Relaxed structures: Fm-3m NaCl(100) on Pm-3m KMgH3(110)

3 cells of NaCl(100) on 2 of KMgH3(110), with [011] along [001]; the film is strained by +1.2% and −4.6% in the plane and +0.8% along its normal. The learned potential PET-MAD placed the film on the substrate, for up to three pairs of terminations. DFT then relaxed up to 6 Å on each side of the interface, with the rest of the substrate held and the rest of the film rigid, and the same atoms of each slab alone.

The interface (21 Cl, 42 H, 14 K, 14 Mg and 21 Na atoms), relaxed in r2SCAN+rVV10:
112
Lattice="3.9735 0 0 0 11.2388 0 0 0 51.84" pbc="T T F"
H 1.985 4.112 6.756
H 1.985 9.732 6.756
K 3.972 5.52 7.779
K 3.972 11.139 7.779
H 3.97 2.632 8.104
Mg 1.986 2.913 8.118
H 3.97 8.252 8.104
Mg 1.986 8.532 8.118
H 1.984 1.316 9.295
H 1.984 6.936 9.295
H 1.984 4.159 9.532
H 1.984 9.778 9.532
H 3.972 0.005 10.809
K 3.972 2.779 10.83
Mg 1.986 5.608 10.791
H 3.972 5.625 10.809
K 3.972 8.399 10.83
Mg 1.986 11.227 10.791
H 1.987 1.405 12.211
H 1.987 4.215 12.211
H 1.987 7.024 12.211
H 1.987 9.834 12.211
K 0 0 13.616
H 0 2.81 13.616
Mg 1.987 2.81 13.616
K 0 5.619 13.616
H 0 8.429 13.616
Mg 1.987 8.429 13.616
H 1.987 1.405 15.021
H 1.987 4.215 15.021
H 1.987 7.024 15.021
H 1.987 9.834 15.021
H 0 0 16.425
Mg 1.987 0 16.425
K 0 2.81 16.425
H 0 5.619 16.425
Mg 1.987 5.619 16.425
K 0 8.429 16.425
H 1.987 1.405 17.83
H 1.987 4.215 17.83
H 1.987 7.024 17.83
H 1.987 9.834 17.83
K 0 0 19.235
H 0 2.81 19.235
Mg 1.987 2.81 19.235
K 0 5.619 19.235
H 0 8.429 19.235
Mg 1.987 8.429 19.235
H 1.989 4.231 20.616
H 1.989 9.845 20.602
H 1.989 1.416 20.653
H 1.989 7.045 20.685
K 0.004 2.798 21.965
K 0.004 8.404 22.027
H 0.004 11.237 22.026
Mg 1.991 11.22 22.036
H 0.004 5.637 22.058
Mg 1.991 5.626 22.084
H 1.993 4.173 23.31
H 1.992 9.763 23.286
H 1.995 1.282 23.526
H 1.994 6.93 23.647
H 0.009 2.678 24.618
Mg 1.995 2.854 24.624
H 0.008 8.304 24.82
Mg 1.995 8.586 24.75
K 0.011 11.224 25.043
K 0.011 5.45 25.182
H 2 9.92 26
H 2.001 3.908 26.076
Cl 0.033 1.143 28.019
Na 2.02 3.101 28.171
Na 2.019 10.424 28.21
Cl 0.032 5 28.351
Cl 0.032 8.567 28.358
Na 2.019 6.794 28.598
Na 0.038 1.152 30.989
Cl 2.025 3.012 31.025
Cl 2.025 10.535 31.046
Na 0.038 4.88 31.135
Na 0.038 8.665 31.13
Cl 2.025 6.77 31.226
Cl 0.038 1.152 33.911
Na 2.025 3.026 33.911
Cl 0.038 4.899 33.911
Na 2.025 6.772 33.911
Cl 0.038 8.645 33.911
Na 2.025 10.518 33.911
Na 0.038 1.152 36.71
Cl 2.025 3.026 36.71
Na 0.038 4.899 36.71
Cl 2.025 6.772 36.71
Na 0.038 8.645 36.71
Cl 2.025 10.518 36.71
Cl 0.038 1.152 39.508
Na 2.025 3.026 39.508
Cl 0.038 4.899 39.508
Na 2.025 6.772 39.508
Cl 0.038 8.645 39.508
Na 2.025 10.518 39.508
Na 0.047 1.158 42.323
Cl 2.028 3.027 42.293
Na 0.047 4.904 42.323
Cl 2.028 6.773 42.293
Na 0.047 8.651 42.323
Cl 2.028 10.52 42.293
Na 2.027 3.026 45.046
Na 2.027 6.772 45.046
Na 2.027 10.518 45.046
Cl 0.041 1.151 45.158
Cl 0.041 4.898 45.158
Cl 0.041 8.644 45.158

The strained slab of Fm-3m NaCl(100) alone (21 Cl and 21 Na atoms), relaxed in r2SCAN+rVV10:
42
Lattice="3.9735 0 0 0 11.2388 0 0 0 30.24" pbc="T T F"
Cl 0.055 1.154 6.677
Cl 0.056 4.901 6.676
Cl 0.056 8.647 6.677
Na 2.042 3.028 6.787
Na 2.041 6.774 6.791
Na 2.042 10.52 6.79
Na 0.052 1.152 9.498
Cl 2.04 3.025 9.534
Na 0.053 4.899 9.5
Cl 2.043 6.771 9.534
Na 0.053 8.643 9.499
Cl 2.039 10.517 9.536
Cl 0.05 1.153 12.317
Na 2.037 3.026 12.317
Cl 0.05 4.9 12.317
Na 2.037 6.773 12.317
Cl 0.05 8.646 12.317
Na 2.037 10.519 12.317
Na 0.05 1.153 15.116
Cl 2.037 3.026 15.116
Na 0.05 4.9 15.116
Cl 2.037 6.773 15.116
Na 0.05 8.646 15.116
Cl 2.037 10.519 15.116
Cl 0.05 1.153 17.914
Na 2.037 3.026 17.914
Cl 0.05 4.9 17.914
Na 2.037 6.773 17.914
Cl 0.05 8.646 17.914
Na 2.037 10.519 17.914
Na 0.059 1.159 20.729
Cl 2.04 3.028 20.699
Na 0.059 4.905 20.729
Cl 2.04 6.774 20.699
Na 0.059 8.652 20.729
Cl 2.04 10.52 20.699
Na 2.039 3.027 23.452
Na 2.039 6.773 23.452
Na 2.039 10.519 23.452
Cl 0.052 1.152 23.564
Cl 0.052 4.899 23.564
Cl 0.052 8.645 23.564
